Relaxed structures: Fm-3m TaC(100) on P63/mmc Nb2GaC(0001)

5 cells of TaC(100) on 6 of Nb2GaC(0001), with [011] along [11-20]; the film is strained by +3.1% and −0.8% in the plane and −0.1% along its normal. The learned potential PET-MAD placed the film on the substrate, for up to three pairs of terminations. DFT then relaxed up to 6 Å on each side of the interface, with the rest of the substrate held and the rest of the film rigid, and the same atoms of each slab alone.

The interface (42 C, 12 Ga, 24 Nb and 30 Ta atoms), relaxed in r2SCAN+rVV10:
108
Lattice="3.1261 0 0 0 16.244 0 0 0 38.4" pbc="T T F"
Ga 0.003 1.801 6.81
Ga 1.566 4.508 6.81
Ga 0.003 7.216 6.81
Ga 1.566 9.923 6.81
Ga 0.003 12.63 6.81
Ga 1.566 15.338 6.81
Nb 1.561 0.902 8.912
Nb 3.124 3.61 8.912
Nb 1.561 6.317 8.912
Nb 3.124 9.024 8.912
Nb 1.561 11.732 8.912
Nb 3.124 14.439 8.912
C 3.123 0 10.136
C 1.56 2.707 10.136
C 3.123 5.414 10.136
C 1.56 8.122 10.136
C 3.123 10.829 10.136
C 1.56 13.536 10.136
Nb 3.124 1.805 11.361
Nb 1.56 4.512 11.361
Nb 3.124 7.219 11.361
Nb 1.56 9.927 11.361
Nb 3.124 12.634 11.361
Nb 1.56 15.341 11.361
Ga 1.563 0.902 13.523
Ga 0 3.61 13.523
Ga 1.563 6.317 13.523
Ga 0 9.024 13.523
Ga 1.563 11.732 13.523
Ga 0 14.439 13.523
Nb 3.125 1.807 15.584
Nb 1.562 15.321 15.607
Nb 1.562 4.524 15.68
Nb 3.125 12.647 15.743
Nb 3.125 7.212 15.795
Nb 1.562 9.943 15.803
C 3.126 0.04 16.747
C 1.562 2.685 16.761
C 3.125 5.348 16.944
C 1.562 13.591 16.947
C 1.562 8.061 17.044
C 3.125 10.879 17.004
Nb 1.562 0.903 18.032
Nb 3.125 3.385 18.064
Nb 3.126 14.68 18.094
Nb 3.125 9.011 18.227
Nb 1.562 11.86 18.247
Nb 1.562 6.142 18.25
C 1.562 15.431 19.852
C 1.562 2.589 19.954
C 1.562 9.015 20.189
Ta 3.126 0.9 20.449
C 1.562 5.842 20.475
C 1.562 12.167 20.474
Ta 3.126 4.28 20.616
Ta 3.126 7.39 20.639
Ta 3.125 13.71 20.603
Ta 3.126 10.623 20.664
C 3.126 0.888 22.615
Ta 1.562 2.493 22.62
Ta 1.563 15.522 22.616
C 3.126 4.134 22.708
Ta 1.562 5.781 22.734
C 3.126 7.391 22.746
Ta 1.562 9.003 22.71
Ta 1.562 12.236 22.737
C 3.126 13.878 22.702
C 3.126 10.62 22.753
Ta 3.125 0.884 24.82
C 1.563 2.495 24.858
Ta 0 4.121 24.87
C 1.563 5.753 24.927
Ta 0 7.374 24.91
C 1.563 9.003 24.914
Ta 0 10.634 24.906
C 1.563 12.261 24.928
Ta 0 13.892 24.872
C 1.563 15.514 24.852
C 3.126 0.884 27.111
Ta 1.563 2.508 27.111
C 3.126 4.133 27.111
Ta 1.563 5.757 27.111
C 3.126 7.381 27.111
Ta 1.563 9.006 27.111
C 3.126 10.63 27.111
Ta 1.563 12.255 27.111
C 3.126 13.879 27.111
Ta 1.563 15.503 27.111
Ta 0.001 0.882 29.277
Ta 0.001 4.131 29.277
Ta 0.001 7.38 29.277
Ta 0.001 10.629 29.277
Ta 0.001 13.877 29.277
C 1.564 2.508 29.352
C 1.564 5.756 29.352
C 1.564 9.005 29.352
C 1.564 12.254 29.352
C 1.564 15.503 29.352
Ta 1.567 2.51 31.404
Ta 1.567 5.759 31.404
Ta 1.567 9.008 31.404
Ta 1.567 12.257 31.404
Ta 1.567 15.505 31.404
C 0.004 0.884 31.616
C 0.004 4.133 31.616
C 0.004 7.381 31.616
C 0.004 10.63 31.616
C 0.004 13.879 31.616

The strained slab of Fm-3m TaC(100) alone (30 C and 30 Ta atoms), relaxed in r2SCAN+rVV10:
60
Lattice="3.1261 0 0 0 16.244 0 0 0 25.6" pbc="T T F"
C 1.563 2.512 7.195
C 1.563 5.76 7.195
C 1.563 9.009 7.195
C 1.563 12.258 7.195
C 1.563 15.507 7.195
Ta 0 0.887 7.389
Ta 0 4.136 7.389
Ta 0 7.385 7.389
Ta 0 10.633 7.389
Ta 0 13.882 7.389
C 0 0.887 9.451
Ta 1.563 2.511 9.511
C 0 4.136 9.451
Ta 1.563 5.76 9.511
C 0 7.385 9.451
Ta 1.563 9.009 9.511
C 0 10.633 9.451
Ta 1.563 12.258 9.511
C 0 13.882 9.451
Ta 1.563 15.507 9.511
Ta 0 0.891 11.656
C 1.563 2.515 11.708
Ta 0 4.139 11.656
C 1.563 5.764 11.708
Ta 0 7.388 11.656
C 1.563 9.013 11.708
Ta 0 10.637 11.656
C 1.563 12.262 11.708
Ta 0 13.886 11.656
C 1.563 15.51 11.708
C 0 0.888 13.906
Ta 1.563 2.512 13.906
C 0 4.136 13.906
Ta 1.563 5.761 13.906
C 0 7.385 13.906
Ta 1.563 9.01 13.906
C 0 10.634 13.906
Ta 1.563 12.258 13.906
C 0 13.883 13.906
Ta 1.563 15.507 13.906
Ta 0.001 0.886 16.072
C 1.564 2.512 16.147
Ta 0.001 4.135 16.072
C 1.564 5.76 16.147
Ta 0.001 7.384 16.072
C 1.564 9.009 16.147
Ta 0.001 10.633 16.072
C 1.564 12.258 16.147
Ta 0.001 13.881 16.072
C 1.564 15.507 16.147
Ta 1.567 2.514 18.199
Ta 1.567 5.763 18.199
Ta 1.567 9.012 18.199
Ta 1.567 12.261 18.199
Ta 1.567 15.509 18.199
C 0.004 0.888 18.411
C 0.004 4.136 18.411
C 0.004 7.385 18.411
C 0.004 10.634 18.411
C 0.004 13.883 18.411
